Relaxed crystal structures

Bi2UO6 (P-3m1), relaxed in r2SCANh:
{"group": "P-3m1", "cell": {"a": 3.893, "c": 9.432}, "sites": [["Bi", "2d", "1/3", "2/3", 0.3408], ["U", "1a", 0, 0, 0], ["O", "2c", 0, 0, 0.2089], ["O", "2d", "1/3", "2/3", 0.0529], ["O", "2d", "1/3", "2/3", 0.5848]]}

Bi2UO6 (C2/m), relaxed in r2SCAN:
{"group": "I2/m", "cell": {"a": 5.667, "b": 3.99, "c": 11.722, "beta": 91.87}, "sites": [["U", "2a", 0, 0, 0], ["Bi", "4i", -0.0429, 0, 0.3349], ["O", "4i", 0.2144, 0.5, -0.0257], ["O", "4i", 0.1983, 0, 0.1311], ["O", "4i", 0.7305, 0, 0.1716]]}

Bi2UO6 (Pca21), relaxed in r2SCAN:
{"group": "Pca2_1", "cell": {"a": 5.638, "b": 17.4, "c": 5.624}, "sites": [["Bi", "4a", 0.034, 0.0715, 0], ["Bi", "4a", 0.0354, 0.572, 0.4343], ["U", "4a", 0.0001, 0.7487, 0.8762], ["O", "4a", 0.1071, 0.1417, 0.3915], ["O", "4a", 0.1092, 0.64, 0.8309], ["O", "4a", 0.1734, 0.7798, 0.5729], ["O", "4a", 0.1794, 0.2831, 0.6741], ["O", "4a", 0.2285, 0.5021, 0.1557], ["O", "4a", 0.2309, 0.0008, 0.7191]]}

Bi2UO6 (P21/c), relaxed in r2SCAN:
{"group": "P2_1/c", "cell": {"a": 8.982, "b": 5.595, "c": 5.6, "beta": 106.78}, "sites": [["Bi", "4e", 0.3556, 0.0291, 0.6877], ["U", "2a", 0, 0, 0], ["O", "4e", 0.0704, 0.6749, 0.8377], ["O", "4e", 0.2167, 0.1143, 0.052], ["O", "4e", 0.4986, 0.2449, 0.4919]]}
